Relaxed surfaces of Gd3NbO7 (Cmcm)

Miller indices refer to the conventional cell with roughly a = 7.5 Å, b = 10.6 Å, c = 7.6 Å. A slab's termination, or an adsorbate's site, needn't be the most stable one. Unless it was free, the lattice is the bulk crystal's, which may come from another functional.

A (021) slab (18 Gd, 6 Nb and 42 O atoms), relaxed in r2SCAN with the first 29 atoms held:
66
Lattice="7.4794 0 0 -3.7397 9.2395 0 0 0 29.2511" pbc="T T F"
Gd 0 9.194 11.935
Nb 3.74 9.194 11.935
O 0 6.815 12.035
O -1.459 3.608 12.897
O 1.459 3.608 12.897
O -2.28 8.246 12.871
O 2.28 8.246 12.871
Gd -1.739 6.014 13.176
Gd 1.739 6.014 13.176
O 0 1.113 13.576
O 3.74 0.716 14.142
Nb 0 3.05 14.108
Gd 3.74 3.05 14.108
O 3.74 5.384 14.073
O 0 4.987 14.639
Gd 1.739 0.086 15.039
Gd 5.74 0.086 15.039
O 1.459 2.492 15.318
O 6.02 2.492 15.318
O -1.459 7.093 15.344
O 1.459 7.093 15.344
O 3.74 8.525 16.18
Nb 0 6.145 16.28
Gd 3.74 6.145 16.28
O 3.74 3.765 16.38
O 2.28 0.558 17.242
O 5.199 0.558 17.242
O -1.459 5.196 17.216
O 1.459 5.196 17.216
O -0.073 0.333 7.904
O 2.176 6.505 8.706
O -2.187 6.572 8.675
Gd -2.167 8.814 8.939
Gd 2.092 8.733 8.981
O 3.754 3.929 9.331
Nb 3.727 5.808 9.637
O -0.045 8.511 9.696
Gd -0.175 6.08 9.908
O 0.007 3.904 9.992
O 3.745 7.921 10.384
Gd 1.979 3.203 10.746
Gd 5.518 3.162 10.744
O 1.427 0.898 10.893
O 5.996 0.853 10.906
O 5.239 5.472 11.008
O 2.449 5.461 11.107
O 3.738 2.293 11.866
Gd 1.996 2.863 17.505
Gd 5.492 2.884 17.463
O -0.015 7.341 17.894
Gd 3.593 9.189 18.278
O 3.739 6.946 18.369
Nb 3.743 0.022 18.644
O -0.048 2.248 18.612
O 3.802 2.06 19.009
Gd 1.818 6.168 19.323
Gd -1.772 6.416 19.394
O 2.065 3.919 19.468
O 1.554 8.619 19.572
O -1.509 8.663 19.662
O -0.061 5.392 20.331
O 3.952 5.314 20.52
Nb 3.674 3.438 20.637
Gd 0.254 3.285 20.676
O 5.488 3.015 20.938
O 2.407 2.943 21.844

A (311) slab (30 Gd, 10 Nb and 70 O atoms), relaxed in r2SCAN with the first 40 atoms held:
110
Lattice="9.9677 0 0 -0.0835 13.0345 0 0 0 26.935" pbc="T T F"
O 0.621 10.827 11.436
Gd 6.283 11.793 11.572
Gd 6.526 5.584 11.654
O 7.389 9.625 11.712
O 5.726 0.96 11.902
O 1.754 5.984 11.882
O 2.206 0.097 12.05
O 6.761 3.38 12.327
Nb 2.827 4.342 12.312
O 8.861 5.304 12.297
Gd 2.785 10.859 12.312
O 3.448 8.586 12.574
O 3.9 2.7 12.742
O 9.896 7.723 12.722
O 8.149 12.094 12.912
Gd 9.096 3.099 12.97
Gd 9.255 9.926 13.052
O 4.949 10.892 13.188
O 1.4 3.403 13.307
Nb 5.696 2.166 13.468
Gd 5.654 8.684 13.468
O 0.024 0.93 13.628
O 6.359 6.476 13.747
Gd 2.053 7.442 13.883
Gd 2.296 1.234 13.965
O 3.159 5.274 14.023
O 7.491 1.633 14.193
O 1.412 9.644 14.213
O 7.86 8.781 14.361
O 4.631 0.953 14.608
Gd 8.523 6.508 14.623
O 2.447 12.063 14.638
Nb 8.481 13.026 14.623
O 9.186 4.235 14.885
O 5.666 3.373 15.033
O 9.554 11.383 15.053
O 3.919 7.743 15.223
Gd 4.782 11.783 15.281
Gd 5.025 5.575 15.363
O 0.719 6.541 15.499
O 5.415 11.743 7.608
O 2.069 4.235 7.889
O 2.614 10.803 7.875
Gd 1.511 6.224 8.064
O 8.372 3.283 8.366
O 6.671 7.458 8.428
Gd 7.652 11.487 8.409
Gd 7.894 5.433 8.552
O 3.428 6.477 8.706
Nb 4.182 11.047 8.788
O 9.732 11.889 8.884
O 8.543 9.455 9.046
Gd 0.533 2.997 9.13
Gd 4.054 4.302 9.167
O 4.897 2.304 9.289
Gd 0.89 10.091 9.326
O 1.512 1.097 9.535
O 0.034 5.303 9.535
O 5.91 10.148 9.536
O 6.348 4.617 9.648
O 0.988 7.723 9.902
Nb 7.024 8.577 9.869
Gd 7.019 2.23 10.004
O 7.443 12.937 9.973
O 3.133 9.772 10.179
O 4.182 12.201 10.282
O 8.155 6.933 10.455
Gd 3.439 1.242 10.583
O 2.394 3.518 10.618
Gd 3.49 7.633 10.625
Gd 0.08 0.021 10.842
O 9.199 2.211 10.921
O 5.678 7.696 11.144
Nb -0.037 6.574 11.17
O 4.278 5.225 11.386
Gd 1.454 4.285 15.455
O 7.018 12.147 15.609
Nb 1.377 10.857 15.716
O 2.12 2.176 16.025
O 5.73 9.659 15.984
Gd 7.739 3.054 16.166
O 8.897 0.955 16.45
O 7.188 5.323 16.538
Gd 8.023 9.929 16.531
O 3.171 10.364 16.462
O 0.409 9.452 16.787
Gd 4.319 2.058 16.938
O 3.661 4.501 16.992
Nb 4.356 8.788 16.997
O 0.103 3.629 17.305
O 5.392 7.07 17.323
O 1.325 12.128 17.28
O 4.864 12.74 17.308
Gd 0.656 7.487 17.53
Gd 0.974 1.287 17.712
O 6.411 2.184 17.662
Gd 7.069 13.019 17.713
O 2.791 7.667 17.826
O 8.211 7.752 17.755
Nb 7.076 6.274 18.172
O 7.901 11.188 18.21
Gd 3.257 11.814 18.363
O 2.976 1.029 18.507
Gd 3.749 5.868 18.641
O 4.453 9.76 18.571
Nb 0.111 4.212 19.045
O 8.477 5.212 19.11
O 1.482 5.483 19.13
O 5.848 5.846 19.486
O 0.331 2.563 19.747

A (111) slab (18 Gd, 6 Nb and 42 O atoms), relaxed in r2SCAN with the first 26 atoms held:
66
Lattice="6.4934 0 0 2.1858 9.725 0 0 0 29.2989" pbc="T T F"
Gd 5.353 5.179 11.963
O 6.294 7.296 11.972
O 3.785 0.207 12.099
O 7.495 4.79 12.445
O 2.427 2.383 12.794
Nb 4.34 1.922 12.985
Gd 2.186 6.785 12.985
O 6.252 1.461 13.175
O 3.37 8.78 13.524
O 4.894 3.638 13.87
O 4.571 6.273 13.997
Gd 5.512 8.39 14.006
Gd 0.863 3.391 14.175
O 4.108 0.883 14.649
O 7.56 7.759 14.787
O 2.427 4.952 14.871
Gd 0 0 15.362
Nb 4.34 4.863 15.362
O 1.12 1.966 15.937
O 6.252 4.773 15.852
O 4.571 8.842 16.074
Gd 7.816 6.334 16.549
Gd 3.167 1.335 16.718
O 4.108 3.452 16.727
O 3.785 6.087 16.854
O 5.309 0.946 17.199
O 6.405 4.357 7.322
O 3.134 9.411 7.816
O 4.313 6.244 8.146
Nb 6.032 5.745 8.378
Gd 2.45 0.967 8.576
O 3.377 3.031 8.839
O 7.059 7.337 9.008
Gd 2.921 7.748 9.056
Gd 5.473 2.587 9.197
O 4.604 0.475 9.389
O 6.231 4.713 9.927
O 1.073 1.929 10.077
O 4.615 8.858 10.104
Nb 6.55 8.67 10.555
Gd 2.356 3.802 10.757
O 8.422 8.64 11.046
O 3.304 5.824 11.177
O 4.597 2.959 11.309
Gd 1.3 0.458 11.814
Gd 6.497 2.845 17.718
O 2.443 8.242 17.693
Nb 4.339 7.879 17.762
O 6.279 7.315 17.908
O 1.18 4.844 18.156
O 4.957 9.516 18.615
O 2.329 2.382 18.747
Gd 3.262 4.471 18.866
Gd 7.282 9.32 19.022
O 4.238 6.705 19.482
O 6.599 1.274 19.559
Gd 6.597 5.893 19.745
O 5.382 3.917 19.754
Nb 2.125 1.116 20.35
O 7.51 7.766 20.608
O 4.023 1.074 20.733
O 2.116 5.225 20.685
O 3.747 9.221 21.085
Gd 5.761 2.346 21.162
Gd 2.943 7.166 21.199
O 1.431 2.228 21.663

A (120) slab (30 Gd, 10 Nb and 70 O atoms), relaxed in r2SCAN with the first 40 atoms held:
110
Lattice="7.5624 0 0 0 18.3434 0 0 0 26.3592" pbc="T T F"
O 0.238 11.121 11.24
O 3.543 11.121 11.24
O 4.02 15.725 11.266
O 7.324 15.725 11.266
O 5.672 9.564 11.568
Gd 5.672 3.058 11.868
O 5.672 5.283 11.998
Gd 5.672 12.017 12.019
O 5.672 0.793 12.132
O 1.891 5.329 12.063
O 1.891 0.839 12.197
Gd 1.891 12.449 12.176
Gd 1.891 3.064 12.327
O 1.891 14.901 12.627
O 0.238 8.74 12.929
O 3.543 8.74 12.929
O 4.02 13.345 12.955
O 7.324 13.345 12.955
Gd 0 6.122 13.18
Gd 3.781 6.122 13.18
Nb 0 15.294 13.18
Nb 3.781 15.294 13.18
O 4.02 3.504 13.43
O 7.324 3.504 13.43
O 0.238 17.243 13.404
O 3.543 17.243 13.404
O 5.672 15.686 13.732
Gd 5.672 9.18 14.032
O 5.672 11.405 14.162
O 1.891 11.451 14.227
Gd 5.672 18.139 14.183
Gd 1.891 0.227 14.34
O 5.672 6.915 14.296
O 1.891 6.961 14.361
Gd 1.891 9.186 14.491
O 1.891 2.68 14.791
O 4.02 1.123 15.119
O 7.324 1.123 15.119
O 0.238 14.863 15.094
O 3.543 14.863 15.094
Gd 5.673 0.291 7.633
O 4.248 1.803 7.733
O 7.095 1.807 7.729
O 1.891 11.57 7.818
O 1.891 7.302 7.918
Gd 1.891 9.345 8.176
O 1.891 2.959 8.505
O 0.028 14.556 8.606
O 3.754 14.556 8.606
Nb 0.063 3.097 9
Nb 3.719 3.097 9.001
O 0.133 4.978 9.022
O 3.648 4.978 9.022
Gd 0.165 12.3 9.025
Gd 3.616 12.3 9.024
O 3.967 9.725 9.093
O 7.376 9.724 9.093
O 5.672 3.481 9.55
O 5.674 17.669 9.482
Gd 5.673 15.171 9.629
Gd 1.892 15.309 9.655
Gd 1.89 6.358 9.771
Gd 5.671 5.888 9.886
O 5.672 12.875 9.928
O 1.891 17.511 9.997
O 1.891 13.126 10.112
O 1.891 8.805 10.498
O 0.226 2.375 10.714
O 3.556 2.376 10.715
O 4.039 7.233 10.704
O 7.305 7.234 10.704
Nb 3.814 9.176 10.921
Nb 7.53 9.175 10.921
Gd 0.091 18.133 11.179
Gd 3.69 18.134 11.179
Gd 3.873 12.454 15.18
Gd 7.471 12.454 15.18
Nb 0.033 3.069 15.438
Nb 3.748 3.069 15.439
O 4.007 9.868 15.645
O 7.336 9.868 15.645
O 0.258 5.01 15.655
O 3.524 5.011 15.655
O 5.672 3.439 15.862
O 5.672 17.462 16.247
O 5.672 13.077 16.362
O 1.891 17.713 16.431
Gd 1.89 6.356 16.473
Gd 5.672 5.886 16.589
Gd 5.673 15.278 16.704
Gd 1.891 15.417 16.73
O 1.89 8.763 16.809
O 1.89 12.919 16.877
O 0.186 2.519 17.266
O 3.595 2.52 17.266
O 3.914 7.266 17.337
O 7.429 7.266 17.338
Gd 3.946 18.288 17.334
Gd 7.397 18.288 17.335
Nb 3.844 9.147 17.359
Nb 7.5 9.147 17.359
O 3.809 16.031 17.753
O 7.535 16.031 17.753
O 5.672 9.285 17.855
Gd 5.672 2.899 18.183
O 5.672 4.942 18.442
O 5.672 0.675 18.541
O 0.467 10.44 18.628
O 3.314 10.44 18.627
Gd 1.89 11.954 18.726
